Relaxed crystal structures

Ca4SiS2 (Cmcm), relaxed in r2SCAN:
{"group": "Cmcm", "cell": {"a": 4.159, "b": 13.216, "c": 13.452}, "sites": [["Ca", "4a", 0, 0, 0], ["Ca", "4c", 0, 0.4673, 0.25], ["Ca", "8f", 0, 0.2785, 0.6211], ["Si", "4c", 0, 0.1184, 0.25], ["S", "8f", 0, 0.367, 0.065]]}

Li3SiS (R-3m), relaxed in r2SCAN:
{"group": "R-3m", "cell": {"a": 3.949, "c": 35.222}, "sites": [["Li", "6c", 0, 0, 0.0503], ["Li", "6c", 0, 0, 0.4287], ["Li", "6c", 0, 0, 0.1901], ["Si", "6c", 0, 0, 0.347], ["S", "6c", 0, 0, 0.1197]]}

LiMgSiS (R-3m), relaxed in r2SCAN:
{"group": "R-3m", "cell": {"a": 3.867, "c": 36.397}, "sites": [["Mg", "6c", 0, 0, 0.4145], ["Li", "6c", 0, 0, 0.1891], ["Si", "6c", 0, 0, 0.3441], ["S", "6c", 0, 0, 0.1203]]}

Li3SiS (R-3m), relaxed in r2SCAN:
{"group": "R-3m", "cell": {"a": 3.905, "c": 36.434}, "sites": [["Li", "6c", 0, 0, 0.7211], ["Li", "6c", 0, 0, 0.4302], ["Li", "6c", 0, 0, 0.1441], ["Si", "6c", 0, 0, 0.3478], ["S", "6c", 0, 0, 0.7877]]}

Li3SiS (R-3m), relaxed in r2SCANh:
{"group": "R-3m", "cell": {"a": 3.898, "c": 36.431}, "sites": [["Li", "6c", 0, 0, 0.7212], ["Li", "6c", 0, 0, 0.4302], ["Li", "6c", 0, 0, 0.1441], ["Si", "6c", 0, 0, 0.3477], ["S", "6c", 0, 0, 0.7877]]}

Li4CaSi2S2 (P-3m1), relaxed in r2SCAN:
{"group": "P-3m1", "cell": {"a": 3.904, "c": 12.192}, "sites": [["Li", "2d", "1/3", "2/3", 0.8372], ["Li", "2d", "1/3", "2/3", 0.2898], ["Ca", "1b", 0, 0, 0.5], ["Si", "2d", "1/3", "2/3", 0.0433], ["S", "2d", "1/3", "2/3", 0.6386]]}

Li4Ca2Si2S3 (R-3m), relaxed in r2SCAN:
{"group": "R-3m", "cell": {"a": 3.933, "c": 46.494}, "sites": [["Li", "6c", 0, 0, 0.7093], ["Li", "6c", 0, 0, 0.4092], ["Ca", "6c", 0, 0, 0.1307], ["Si", "6c", 0, 0, 0.3447], ["S", "6c", 0, 0, 0.7613], ["S", "3b", 0, 0, 0.5]]}

Li4SrSi2S2 (P-3m1), relaxed in r2SCAN:
{"group": "P-3m1", "cell": {"a": 3.97, "c": 12.474}, "sites": [["Li", "2d", "1/3", "2/3", 0.8414], ["Li", "2d", "1/3", "2/3", 0.282], ["Sr", "1b", 0, 0, 0.5], ["Si", "2d", "1/3", "2/3", 0.0425], ["S", "2d", "1/3", "2/3", 0.6485]]}

Li4Ca4Si2S5 (P-3m1), relaxed in r2SCAN:
{"group": "P-3m1", "cell": {"a": 3.962, "c": 22.095}, "sites": [["Li", "2d", "1/3", "2/3", 0.9104], ["Li", "2d", "1/3", "2/3", 0.1592], ["Ca", "2c", 0, 0, 0.2743], ["Ca", "2d", "1/3", "2/3", 0.5752], ["Si", "2d", "1/3", "2/3", 0.024], ["S", "2d", "1/3", "2/3", 0.8013], ["S", "2d", "1/3", "2/3", 0.3495], ["S", "1b", 0, 0, 0.5]]}

Li4Ca4Si2S5 (P-3m1), relaxed in r2SCAN:
{"group": "P-3m1", "cell": {"a": 3.968, "c": 21.827}, "sites": [["Li", "2c", 0, 0, 0.387], ["Li", "2d", "1/3", "2/3", 0.5382], ["Ca", "2d", "1/3", "2/3", 0.8796], ["Ca", "2d", "1/3", "2/3", 0.272], ["Si", "2d", "1/3", "2/3", 0.0222], ["S", "2c", 0, 0, 0.1958], ["S", "2d", "1/3", "2/3", 0.6515], ["S", "1b", 0, 0, 0.5]]}

Li4Ca4Si2S5 (R-3m), relaxed in r2SCAN:
{"group": "R-3m", "cell": {"a": 3.981, "c": 64.166}, "sites": [["Li", "6c", 0, 0, 0.4616], ["Li", "6c", 0, 0, 0.1537], ["Ca", "6c", 0, 0, 0.0378], ["Ca", "6c", 0, 0, 0.7559], ["Si", "6c", 0, 0, 0.6731], ["S", "6c", 0, 0, 0.3968], ["S", "6c", 0, 0, 0.1152], ["S", "3b", 0, 0, 0.5]]}
